Relaxed structures from a DFT study of these cases:
- a 2-atom Sn cluster on TiN(111), with a full layer of NH in the places of the next N
- a single Sn adatom on TiN(111), with a full layer of NH in the places of the next N
- a 3-atom Sn cluster on TiN(111), with a full layer of NH in the places of the next N
- a 4-atom Sn cluster on TiN(111), with a full layer of NH in the places of the next N

They can include metastable forms and reference structures, such as a clean host or a free molecule. Learned potentials proposed many of the starting structures, and made any amorphous part.

A slab (H12N48O12SnTi48), relaxed in r2SCAN+rVV10 with the first 48 atoms held:
121
Lattice="10.3475 0 0 -5.1737 8.9612 0 0 0 28.9" pbc="T T F"
O 1.725 0 2
O 6.898 0 2
O -0.862 1.494 2
O 4.311 1.494 2
O 1.725 2.987 2
O 6.898 2.987 2
O -0.862 4.481 2
O 4.311 4.481 2
O -3.449 5.974 2
O 1.725 5.974 2
O -0.862 7.468 2
O 4.311 7.468 2
Ti 3.449 0 2.95
Ti 8.623 0 2.95
Ti 0.862 1.494 2.95
Ti 6.036 1.494 2.95
Ti -1.725 2.987 2.95
Ti 3.449 2.987 2.95
Ti 0.862 4.481 2.95
Ti 6.036 4.481 2.95
Ti -1.725 5.974 2.95
Ti 3.449 5.974 2.95
Ti -4.312 7.468 2.95
Ti 0.862 7.468 2.95
N 0 0 4.17
N 5.174 0 4.17
N 2.587 1.494 4.17
N 7.761 1.494 4.17
N 0 2.987 4.17
N 5.174 2.987 4.17
N -2.587 4.481 4.17
N 2.587 4.481 4.17
N 0 5.974 4.17
N 5.174 5.974 4.17
N -2.587 7.468 4.17
N 2.587 7.468 4.17
Ti 1.725 0 5.389
Ti 6.898 0 5.389
Ti -0.862 1.494 5.389
Ti 4.311 1.494 5.389
Ti 1.725 2.987 5.389
Ti 6.898 2.987 5.389
Ti -0.862 4.481 5.389
Ti 4.311 4.481 5.389
Ti -3.449 5.974 5.389
Ti 1.725 5.974 5.389
Ti -0.862 7.468 5.389
Ti 4.311 7.468 5.389
N 3.445 0.004 6.605
N 0.86 1.499 6.609
N 6.035 1.488 6.605
N 3.454 2.99 6.606
N 8.621 2.984 6.614
N 0.866 4.481 6.614
N 6.042 4.481 6.609
N -1.726 5.977 6.614
N 3.454 5.972 6.606
N -4.312 7.473 6.605
N 0.86 7.463 6.609
N 3.445 8.958 6.605
Ti 10.335 0.008 7.826
Ti 2.586 1.508 7.826
Ti 7.752 1.479 7.841
Ti -0.007 2.999 7.85
Ti 5.188 2.981 7.826
Ti -2.574 4.481 7.849
Ti 2.605 4.481 7.841
Ti -0.007 5.963 7.85
Ti 5.188 5.981 7.826
Ti -2.596 7.483 7.841
Ti 2.586 7.453 7.826
Ti -0.013 8.953 7.826
N 1.72 0.008 9.046
N 4.312 1.494 9.048
N 4.321 4.481 9.046
N 4.311 7.468 9.048
N 1.72 8.953 9.046
N 9.48 1.495 9.05
N 1.726 2.993 9.05
N 6.902 2.983 9.05
N -0.862 4.481 9.085
N -3.445 5.979 9.05
N 1.726 5.969 9.05
N -0.868 7.467 9.05
Ti 0.884 1.457 10.218
Ti 5.993 4.481 10.218
Ti 0.884 7.505 10.218
Ti 3.457 0 10.281
Ti 8.631 0.001 10.281
Ti 6.033 1.5 10.28
Ti 8.599 2.946 10.253
Ti 3.446 2.981 10.281
Ti 0.91 4.481 10.253
Ti -1.748 6.015 10.253
Ti 3.446 5.981 10.281
Ti 6.033 7.462 10.28
N 0.001 0.011 11.357
N 2.578 1.498 11.357
N 7.754 1.483 11.365
N 5.182 2.993 11.357
N 2.6 4.481 11.364
N 5.182 5.969 11.357
N -2.593 7.479 11.364
N 2.578 7.464 11.357
N 0.001 8.951 11.357
N -0.024 3.029 11.488
N -2.539 4.481 11.488
N -0.024 5.933 11.488
H 0.353 2.372 12.174
H 7.051 4.48 12.175
H 0.353 6.59 12.174
H 5.198 0.042 12.37
H 2.611 1.452 12.37
H 7.749 1.475 12.38
H 5.126 2.986 12.37
H 2.609 4.481 12.38
H 5.126 5.974 12.37
H -2.599 7.486 12.38
H 2.611 7.51 12.37
H -5.15 8.919 12.37
Sn -0.862 4.481 12.866

A slab (H12N48O12SnTi48), relaxed in RPBE with the first 48 atoms held:
121
Lattice="10.3475 0 0 -5.1737 8.9612 0 0 0 28.9" pbc="T T F"
O 1.725 0 2
O 6.898 0 2
O -0.862 1.494 2
O 4.311 1.494 2
O 1.725 2.987 2
O 6.898 2.987 2
O -0.862 4.481 2
O 4.311 4.481 2
O -3.449 5.974 2
O 1.725 5.974 2
O -0.862 7.468 2
O 4.311 7.468 2
Ti 3.449 0 2.95
Ti 8.623 0 2.95
Ti 0.862 1.494 2.95
Ti 6.036 1.494 2.95
Ti -1.725 2.987 2.95
Ti 3.449 2.987 2.95
Ti 0.862 4.481 2.95
Ti 6.036 4.481 2.95
Ti -1.725 5.974 2.95
Ti 3.449 5.974 2.95
Ti -4.312 7.468 2.95
Ti 0.862 7.468 2.95
N 0 0 4.17
N 5.174 0 4.17
N 2.587 1.494 4.17
N 7.761 1.494 4.17
N 0 2.987 4.17
N 5.174 2.987 4.17
N -2.587 4.481 4.17
N 2.587 4.481 4.17
N 0 5.974 4.17
N 5.174 5.974 4.17
N -2.587 7.468 4.17
N 2.587 7.468 4.17
Ti 1.725 0 5.389
Ti 6.898 0 5.389
Ti -0.862 1.494 5.389
Ti 4.311 1.494 5.389
Ti 1.725 2.987 5.389
Ti 6.898 2.987 5.389
Ti -0.862 4.481 5.389
Ti 4.311 4.481 5.389
Ti -3.449 5.974 5.389
Ti 1.725 5.974 5.389
Ti -0.862 7.468 5.389
Ti 4.311 7.468 5.389
N 3.445 0.003 6.639
N 0.859 1.499 6.642
N 6.036 1.488 6.639
N 3.454 2.99 6.639
N 8.622 2.985 6.647
N 0.865 4.481 6.647
N 6.043 4.481 6.642
N -1.726 5.977 6.647
N 3.454 5.972 6.639
N -4.312 7.473 6.639
N 0.859 7.462 6.642
N 3.445 8.958 6.639
Ti 10.334 0.009 7.882
Ti 2.585 1.509 7.882
Ti 7.752 1.478 7.897
Ti -0.008 3 7.908
Ti 5.188 2.981 7.882
Ti -2.572 4.481 7.908
Ti 2.605 4.481 7.897
Ti -0.007 5.962 7.908
Ti 5.188 5.981 7.882
Ti -2.596 7.484 7.897
Ti 2.586 7.452 7.882
Ti -0.013 8.953 7.881
N 1.72 0.009 9.12
N 4.311 1.494 9.12
N 9.479 1.498 9.126
N 1.724 2.994 9.126
N 6.905 2.984 9.126
N 4.322 4.481 9.12
N -3.443 5.978 9.126
N 1.724 5.967 9.126
N -0.868 7.464 9.126
N 4.311 7.468 9.12
N 1.72 8.953 9.12
N -0.862 4.481 9.163
Ti 0.885 1.455 10.312
Ti 5.991 4.481 10.312
Ti 0.885 7.507 10.312
Ti 3.458 -0.001 10.371
Ti 8.632 0.001 10.371
Ti 6.032 1.501 10.371
Ti 8.601 2.949 10.36
Ti 3.445 2.98 10.371
Ti 0.906 4.481 10.36
Ti -1.747 6.012 10.36
Ti 3.444 5.982 10.371
Ti 6.033 7.46 10.371
N 0.002 0.009 11.476
N 2.579 1.496 11.476
N 7.753 1.48 11.484
N 5.18 2.993 11.476
N 2.602 4.481 11.484
N 5.18 5.969 11.476
N -2.595 7.481 11.484
N 2.579 7.465 11.476
N 0.002 8.953 11.476
N -0.021 3.024 11.623
N -2.544 4.481 11.623
N -0.022 5.937 11.623
H 0.362 2.358 12.304
H 7.035 4.48 12.305
H 0.362 6.603 12.304
H 5.197 0.046 12.495
H 2.614 1.451 12.495
H 7.744 1.466 12.505
H 5.124 2.985 12.495
H 2.619 4.481 12.505
H 5.124 5.977 12.495
H -2.603 7.495 12.505
H 2.614 7.511 12.495
H 5.197 8.916 12.495
Sn -0.862 4.481 13.043

A slab (H12N48O12SnTi48), relaxed in PBEsol with the first 48 atoms held:
121
Lattice="10.3475 0 0 -5.1737 8.9612 0 0 0 28.9" pbc="T T F"
O 1.725 0 2
O 6.898 0 2
O -0.862 1.494 2
O 4.311 1.494 2
O 1.725 2.987 2
O 6.898 2.987 2
O -0.862 4.481 2
O 4.311 4.481 2
O -3.449 5.974 2
O 1.725 5.974 2
O -0.862 7.468 2
O 4.311 7.468 2
Ti 3.449 0 2.95
Ti 8.623 0 2.95
Ti 0.862 1.494 2.95
Ti 6.036 1.494 2.95
Ti -1.725 2.987 2.95
Ti 3.449 2.987 2.95
Ti 0.862 4.481 2.95
Ti 6.036 4.481 2.95
Ti -1.725 5.974 2.95
Ti 3.449 5.974 2.95
Ti -4.312 7.468 2.95
Ti 0.862 7.468 2.95
N 0 0 4.17
N 5.174 0 4.17
N 2.587 1.494 4.17
N 7.761 1.494 4.17
N 0 2.987 4.17
N 5.174 2.987 4.17
N -2.587 4.481 4.17
N 2.587 4.481 4.17
N 0 5.974 4.17
N 5.174 5.974 4.17
N -2.587 7.468 4.17
N 2.587 7.468 4.17
Ti 1.725 0 5.389
Ti 6.898 0 5.389
Ti -0.862 1.494 5.389
Ti 4.311 1.494 5.389
Ti 1.725 2.987 5.389
Ti 6.898 2.987 5.389
Ti -0.862 4.481 5.389
Ti 4.311 4.481 5.389
Ti -3.449 5.974 5.389
Ti 1.725 5.974 5.389
Ti -0.862 7.468 5.389
Ti 4.311 7.468 5.389
N 3.445 0.003 6.593
N 0.86 1.498 6.596
N 6.036 1.489 6.593
N 3.454 2.989 6.593
N 8.621 2.985 6.601
N 0.865 4.481 6.601
N 6.042 4.481 6.596
N -1.726 5.977 6.601
N 3.454 5.972 6.593
N -4.312 7.473 6.593
N 0.859 7.463 6.596
N 3.445 8.959 6.593
Ti 10.336 0.007 7.805
Ti 2.586 1.507 7.805
Ti 7.752 1.479 7.819
Ti -0.007 2.998 7.828
Ti 5.186 2.981 7.805
Ti -2.574 4.481 7.828
Ti 2.604 4.481 7.819
Ti -0.007 5.963 7.828
Ti 5.186 5.981 7.805
Ti -2.595 7.483 7.819
Ti 2.586 7.454 7.805
Ti -0.012 8.954 7.805
N 1.72 0.007 9.014
N 4.312 1.494 9.016
N 9.48 1.495 9.018
N 1.726 2.992 9.018
N 6.902 2.984 9.018
N 4.32 4.481 9.014
N -3.446 5.978 9.018
N 1.726 5.97 9.018
N -0.867 7.466 9.018
N 4.311 7.468 9.016
N 1.72 8.954 9.014
N -0.862 4.481 9.053
Ti 3.458 -0.001 10.234
Ti 8.632 0.001 10.234
Ti 0.885 1.455 10.175
Ti 6.032 1.501 10.233
Ti 8.599 2.946 10.212
Ti 3.445 2.98 10.234
Ti 0.91 4.481 10.212
Ti 5.991 4.481 10.175
Ti -1.748 6.015 10.212
Ti 3.445 5.982 10.234
Ti 0.885 7.507 10.175
Ti 6.032 7.46 10.233
N 0.003 0.01 11.314
N 2.577 1.496 11.314
N 7.755 1.483 11.321
N 5.181 2.994 11.314
N 2.599 4.481 11.321
N 5.181 5.967 11.314
N -2.593 7.478 11.321
N 2.577 7.465 11.314
N 0.003 8.952 11.314
N -0.022 3.025 11.438
N -2.544 4.481 11.438
N -0.022 5.937 11.438
H 0.361 2.358 12.13
H 7.035 4.48 12.131
H 0.361 6.603 12.13
H 5.2 0.047 12.336
H 2.614 1.447 12.336
H 7.75 1.477 12.344
H 5.12 2.986 12.336
H 2.607 4.481 12.344
H 5.12 5.975 12.336
H -2.597 7.484 12.344
H 2.614 7.515 12.336
H -5.147 8.914 12.336
Sn -0.862 4.481 12.812

A slab (H12N48O12Sn2Ti48), relaxed in r2SCAN+rVV10 with the first 48 atoms held:
122
Lattice="10.3475 0 0 -5.1737 8.9612 0 0 0 28.9" pbc="T T F"
O 1.725 0 2
O 6.898 0 2
O -0.862 1.494 2
O 4.311 1.494 2
O 1.725 2.987 2
O 6.898 2.987 2
O -0.862 4.481 2
O 4.311 4.481 2
O -3.449 5.974 2
O 1.725 5.974 2
O -0.862 7.468 2
O 4.311 7.468 2
Ti 3.449 0 2.95
Ti 8.623 0 2.95
Ti 0.862 1.494 2.95
Ti 6.036 1.494 2.95
Ti -1.725 2.987 2.95
Ti 3.449 2.987 2.95
Ti 0.862 4.481 2.95
Ti 6.036 4.481 2.95
Ti -1.725 5.974 2.95
Ti 3.449 5.974 2.95
Ti -4.312 7.468 2.95
Ti 0.862 7.468 2.95
N 0 0 4.17
N 5.174 0 4.17
N 2.587 1.494 4.17
N 7.761 1.494 4.17
N 0 2.987 4.17
N 5.174 2.987 4.17
N -2.587 4.481 4.17
N 2.587 4.481 4.17
N 0 5.974 4.17
N 5.174 5.974 4.17
N -2.587 7.468 4.17
N 2.587 7.468 4.17
Ti 1.725 0 5.389
Ti 6.898 0 5.389
Ti -0.862 1.494 5.389
Ti 4.311 1.494 5.389
Ti 1.725 2.987 5.389
Ti 6.898 2.987 5.389
Ti -0.862 4.481 5.389
Ti 4.311 4.481 5.389
Ti -3.449 5.974 5.389
Ti 1.725 5.974 5.389
Ti -0.862 7.468 5.389
Ti 4.311 7.468 5.389
N 3.449 0.006 6.609
N 0.863 1.498 6.618
N 6.041 1.489 6.611
N 3.459 2.987 6.61
N 8.62 2.987 6.621
N 0.863 4.476 6.618
N 6.041 4.485 6.61
N -1.729 5.98 6.612
N 3.449 5.968 6.61
N -4.316 7.477 6.609
N 0.857 7.458 6.609
N 3.444 8.954 6.613
Ti 10.329 0.019 7.847
Ti 2.599 1.509 7.846
Ti 5.201 2.987 7.832
Ti 2.599 4.465 7.846
Ti -0.019 5.955 7.847
Ti 5.175 5.987 7.832
Ti 2.575 7.445 7.839
Ti -2.598 7.49 7.838
Ti 0.001 8.948 7.833
Ti 7.771 1.477 7.858
Ti -0.01 2.987 7.872
Ti -2.576 4.497 7.858
N 1.717 0.006 9.047
N 4.317 1.497 9.048
N 4.317 4.476 9.048
N -3.449 5.979 9.048
N 1.717 5.967 9.048
N -0.869 7.467 9.048
N 4.305 7.467 9.047
N 1.725 8.956 9.048
N 9.482 1.491 9.085
N 1.719 2.987 9.067
N 6.919 2.987 9.059
N -0.865 4.482 9.086
Ti 0.907 1.446 10.219
Ti 5.981 1.492 10.226
Ti 8.582 2.987 10.221
Ti 0.907 4.528 10.219
Ti 5.981 4.482 10.226
Ti 6.051 7.416 10.224
Ti 0.877 7.519 10.225
Ti 3.441 2.987 10.291
Ti -1.749 6.026 10.252
Ti 3.449 5.977 10.274
Ti 3.424 8.909 10.252
Ti -1.725 8.959 10.274
N 5.176 0.004 11.365
N 2.576 1.5 11.377
N 5.196 2.987 11.371
N 2.576 4.473 11.378
N 5.176 5.97 11.365
N -2.607 7.483 11.374
N 2.567 7.451 11.374
N -0.013 0.034 11.492
N 7.829 1.499 11.51
N -2.518 4.475 11.51
N -0.012 5.94 11.493
N -0.009 2.987 11.725
H 0.955 2.987 12.08
H 0.452 6.584 12.14
H -4.723 8.35 12.14
H 7.041 1.568 12.16
H 7.041 4.404 12.16
H 5.142 0.035 12.38
H 2.634 1.401 12.388
H 5.067 2.989 12.38
H 2.635 4.579 12.387
H 5.141 5.944 12.38
H -2.559 7.469 12.39
H 2.614 7.472 12.39
Sn 9.429 1.316 12.942
Sn -0.919 4.658 12.942

A slab (H12N48O12Sn2Ti48, net moment 2 μB), relaxed in r2SCAN+rVV10 with the first 48 atoms held:
122
Lattice="10.3475 0 0 -5.1737 8.9612 0 0 0 28.9" pbc="T T F"
O 1.725 0 2
O 6.898 0 2
O -0.862 1.494 2
O 4.311 1.494 2
O 1.725 2.987 2
O 6.898 2.987 2
O -0.862 4.481 2
O 4.311 4.481 2
O -3.449 5.974 2
O 1.725 5.974 2
O -0.862 7.468 2
O 4.311 7.468 2
Ti 3.449 0 2.95
Ti 8.623 0 2.95
Ti 0.862 1.494 2.95
Ti 6.036 1.494 2.95
Ti -1.725 2.987 2.95
Ti 3.449 2.987 2.95
Ti 0.862 4.481 2.95
Ti 6.036 4.481 2.95
Ti -1.725 5.974 2.95
Ti 3.449 5.974 2.95
Ti -4.312 7.468 2.95
Ti 0.862 7.468 2.95
N 0 0 4.17
N 5.174 0 4.17
N 2.587 1.494 4.17
N 7.761 1.494 4.17
N 0 2.987 4.17
N 5.174 2.987 4.17
N -2.587 4.481 4.17
N 2.587 4.481 4.17
N 0 5.974 4.17
N 5.174 5.974 4.17
N -2.587 7.468 4.17
N 2.587 7.468 4.17
Ti 1.725 0 5.389
Ti 6.898 0 5.389
Ti -0.862 1.494 5.389
Ti 4.311 1.494 5.389
Ti 1.725 2.987 5.389
Ti 6.898 2.987 5.389
Ti -0.862 4.481 5.389
Ti 4.311 4.481 5.389
Ti -3.449 5.974 5.389
Ti 1.725 5.974 5.389
Ti -0.862 7.468 5.389
Ti 4.311 7.468 5.389
N 3.444 0.004 6.606
N 0.86 1.498 6.609
N 6.035 1.488 6.606
N 3.455 2.989 6.606
N 8.621 2.984 6.614
N 0.866 4.481 6.614
N 6.041 4.481 6.609
N -1.727 5.978 6.614
N 3.455 5.972 6.606
N -4.313 7.474 6.606
N 0.86 7.463 6.609
N 3.444 8.957 6.606
Ti 10.334 0.009 7.829
Ti 2.586 1.51 7.829
Ti 7.753 1.48 7.842
Ti -0.006 2.998 7.848
Ti 5.189 2.98 7.829
Ti -2.574 4.481 7.847
Ti 2.603 4.48 7.842
Ti -0.006 5.964 7.847
Ti 5.188 5.981 7.828
Ti -2.595 7.482 7.841
Ti 2.585 7.452 7.828
Ti -0.013 8.952 7.828
N 1.719 0.01 9.049
N 4.323 4.481 9.049
N 1.719 8.952 9.048
N 4.311 1.494 9.05
N 9.48 1.494 9.052
N 1.727 2.991 9.052
N 6.901 2.983 9.051
N -0.862 4.481 9.083
N -3.447 5.979 9.051
N 1.727 5.97 9.051
N -0.867 7.468 9.051
N 4.311 7.468 9.05
Ti 0.885 1.454 10.225
Ti 8.595 2.939 10.245
Ti 0.918 4.482 10.244
Ti 5.991 4.481 10.225
Ti -1.752 6.022 10.243
Ti 0.885 7.506 10.225
Ti 3.456 0.001 10.284
Ti 6.031 1.498 10.284
Ti 3.446 2.981 10.285
Ti 3.447 5.981 10.284
Ti 6.032 7.462 10.284
Ti 3.456 8.96 10.284
N 0.002 0.01 11.359
N 2.577 1.497 11.359
N 7.754 1.483 11.362
N 5.182 2.994 11.359
N 2.599 4.481 11.362
N 5.182 5.968 11.359
N -2.593 7.478 11.362
N 2.577 7.464 11.359
N 0.002 8.951 11.359
N -0.027 3.034 11.496
N -2.534 4.481 11.494
N -0.025 5.931 11.491
H 0.357 2.377 12.18
H 7.055 4.487 12.181
H 0.35 6.587 12.181
H 5.193 0.035 12.373
H 2.611 1.454 12.373
H 7.751 1.479 12.378
H 5.13 2.986 12.373
H 2.599 4.483 12.378
H 5.13 5.975 12.373
H -2.59 7.477 12.378
H 2.607 7.502 12.373
H 5.196 8.92 12.372
Sn -0.862 4.485 12.833
Sn -0.847 4.665 15.643

A slab (H12N48O12Sn2Ti48, net moment 2 μB), relaxed in r2SCAN+rVV10 with the first 48 atoms held:
122
Lattice="10.3475 0 0 -5.1737 8.9612 0 0 0 28.9" pbc="T T F"
O 1.725 0 2
O 6.898 0 2
O -0.862 1.494 2
O 4.311 1.494 2
O 1.725 2.987 2
O 6.898 2.987 2
O -0.862 4.481 2
O 4.311 4.481 2
O -3.449 5.974 2
O 1.725 5.974 2
O -0.862 7.468 2
O 4.311 7.468 2
Ti 3.449 0 2.95
Ti 8.623 0 2.95
Ti 0.862 1.494 2.95
Ti 6.036 1.494 2.95
Ti -1.725 2.987 2.95
Ti 3.449 2.987 2.95
Ti 0.862 4.481 2.95
Ti 6.036 4.481 2.95
Ti -1.725 5.974 2.95
Ti 3.449 5.974 2.95
Ti -4.312 7.468 2.95
Ti 0.862 7.468 2.95
N 0 0 4.17
N 5.174 0 4.17
N 2.587 1.494 4.17
N 7.761 1.494 4.17
N 0 2.987 4.17
N 5.174 2.987 4.17
N -2.587 4.481 4.17
N 2.587 4.481 4.17
N 0 5.974 4.17
N 5.174 5.974 4.17
N -2.587 7.468 4.17
N 2.587 7.468 4.17
Ti 1.725 0 5.389
Ti 6.898 0 5.389
Ti -0.862 1.494 5.389
Ti 4.311 1.494 5.389
Ti 1.725 2.987 5.389
Ti 6.898 2.987 5.389
Ti -0.862 4.481 5.389
Ti 4.311 4.481 5.389
Ti -3.449 5.974 5.389
Ti 1.725 5.974 5.389
Ti -0.862 7.468 5.389
Ti 4.311 7.468 5.389
N 3.444 0.005 6.606
N 0.86 1.498 6.61
N 6.035 1.488 6.606
N 3.455 2.989 6.606
N 8.621 2.984 6.614
N 0.866 4.481 6.614
N 6.041 4.481 6.609
N -1.727 5.978 6.614
N 3.455 5.972 6.606
N -4.313 7.474 6.606
N 0.86 7.463 6.609
N 3.444 8.957 6.606
Ti 10.334 0.009 7.83
Ti 2.586 1.51 7.83
Ti 7.753 1.48 7.842
Ti -0.006 2.998 7.848
Ti 5.189 2.981 7.828
Ti -2.574 4.481 7.846
Ti 2.603 4.48 7.842
Ti -0.006 5.963 7.846
Ti 5.188 5.981 7.828
Ti -2.595 7.483 7.841
Ti 2.585 7.452 7.828
Ti -0.013 8.952 7.828
N 1.719 0.01 9.049
N 4.322 4.48 9.049
N -3.447 5.979 9.05
N -0.867 7.468 9.05
N 1.719 8.952 9.048
N 4.311 1.494 9.05
N 9.48 1.494 9.053
N 1.727 2.991 9.053
N 6.901 2.983 9.051
N -0.862 4.48 9.083
N 1.728 5.97 9.051
N 4.312 7.468 9.05
Ti 0.885 1.454 10.225
Ti 8.593 2.939 10.245
Ti 0.919 4.483 10.245
Ti 5.992 4.48 10.225
Ti -1.752 6.021 10.24
Ti 0.885 7.506 10.225
Ti 3.455 0 10.285
Ti 8.63 -0.001 10.285
Ti 6.03 1.498 10.283
Ti 3.447 2.981 10.285
Ti 3.449 5.982 10.283
Ti 6.033 7.462 10.285
N 0.002 0.011 11.359
N 2.577 1.497 11.359
N 7.754 1.483 11.362
N 5.181 2.994 11.358
N 2.6 4.482 11.362
N 5.183 5.967 11.359
N -2.592 7.477 11.363
N 2.578 7.465 11.358
N 0.002 8.95 11.359
N -0.029 3.038 11.502
N -2.537 4.482 11.489
N -0.026 5.932 11.489
H 0.353 2.375 12.181
H 7.055 4.496 12.179
H 0.339 6.593 12.179
H 5.193 0.035 12.373
H 2.612 1.449 12.373
H 7.748 1.479 12.378
H 5.135 2.987 12.373
H 2.605 4.485 12.378
H 5.134 5.974 12.373
H -2.583 7.462 12.38
H 2.606 7.501 12.373
H -5.149 8.916 12.373
Sn -0.868 4.49 12.833
Sn -1.078 4.859 15.618

A slab (H12N48O12Sn2Ti48), relaxed in RPBE with the first 48 atoms held:
122
Lattice="10.3475 0 0 -5.1737 8.9612 0 0 0 28.9" pbc="T T F"
O 1.725 0 2
O 6.898 0 2
O -0.862 1.494 2
O 4.311 1.494 2
O 1.725 2.987 2
O 6.898 2.987 2
O -0.862 4.481 2
O 4.311 4.481 2
O -3.449 5.974 2
O 1.725 5.974 2
O -0.862 7.468 2
O 4.311 7.468 2
Ti 3.449 0 2.95
Ti 8.623 0 2.95
Ti 0.862 1.494 2.95
Ti 6.036 1.494 2.95
Ti -1.725 2.987 2.95
Ti 3.449 2.987 2.95
Ti 0.862 4.481 2.95
Ti 6.036 4.481 2.95
Ti -1.725 5.974 2.95
Ti 3.449 5.974 2.95
Ti -4.312 7.468 2.95
Ti 0.862 7.468 2.95
N 0 0 4.17
N 5.174 0 4.17
N 2.587 1.494 4.17
N 7.761 1.494 4.17
N 0 2.987 4.17
N 5.174 2.987 4.17
N -2.587 4.481 4.17
N 2.587 4.481 4.17
N 0 5.974 4.17
N 5.174 5.974 4.17
N -2.587 7.468 4.17
N 2.587 7.468 4.17
Ti 1.725 0 5.389
Ti 6.898 0 5.389
Ti -0.862 1.494 5.389
Ti 4.311 1.494 5.389
Ti 1.725 2.987 5.389
Ti 6.898 2.987 5.389
Ti -0.862 4.481 5.389
Ti 4.311 4.481 5.389
Ti -3.449 5.974 5.389
Ti 1.725 5.974 5.389
Ti -0.862 7.468 5.389
Ti 4.311 7.468 5.389
N 3.449 0.006 6.64
N 6.042 1.489 6.642
N 3.459 2.987 6.642
N 6.042 4.485 6.642
N -1.729 5.98 6.646
N 3.449 5.969 6.64
N -4.316 7.477 6.641
N 0.858 7.458 6.641
N 3.444 8.955 6.646
N 0.863 1.499 6.652
N 8.621 2.987 6.655
N 0.863 4.476 6.652
Ti 10.329 0.019 7.904
Ti 2.602 1.51 7.9
Ti 7.77 1.477 7.914
Ti -0.009 2.987 7.931
Ti 5.202 2.987 7.881
Ti -2.578 4.497 7.914
Ti 2.602 4.465 7.9
Ti -0.019 5.956 7.904
Ti 5.174 5.988 7.883
Ti 2.575 7.443 7.891
Ti -2.599 7.493 7.891
Ti 0 8.947 7.883
N 1.715 0.009 9.121
N 4.318 1.498 9.118
N 1.717 2.987 9.141
N 6.922 2.987 9.135
N 4.318 4.477 9.118
N -3.447 5.979 9.121
N 1.715 5.966 9.121
N -0.87 7.466 9.12
N 4.303 7.47 9.12
N 1.726 8.957 9.121
N 9.482 1.493 9.163
N -0.866 4.481 9.163
Ti 0.906 1.443 10.322
Ti 5.976 1.494 10.315
Ti 8.583 2.987 10.329
Ti 0.906 4.532 10.322
Ti 5.976 4.481 10.315
Ti 6.052 7.412 10.314
Ti 0.878 7.524 10.314
Ti 3.436 2.987 10.378
Ti -1.746 6.02 10.355
Ti 3.449 5.98 10.36
Ti 3.428 8.915 10.355
Ti -1.725 8.956 10.36
N 5.176 0.007 11.481
N 2.58 1.498 11.493
N 5.192 2.987 11.488
N 2.58 4.476 11.493
N 5.176 5.968 11.481
N -2.606 7.483 11.491
N 2.568 7.453 11.491
N -0.009 0.029 11.623
N 7.826 1.498 11.639
N -2.521 4.476 11.639
N -0.009 5.945 11.623
N -0.003 2.987 11.898
H 0.971 2.988 12.236
H 7.02 1.568 12.275
H 7.02 4.406 12.275
H 0.463 6.605 12.256
H -4.711 8.33 12.257
H 5.138 0.026 12.502
H 2.644 1.403 12.508
H 5.063 2.987 12.502
H 2.644 4.571 12.508
H 5.138 5.947 12.502
H -2.566 7.474 12.512
H 2.608 7.46 12.512
Sn 9.42 1.297 13.122
Sn -0.928 4.678 13.122
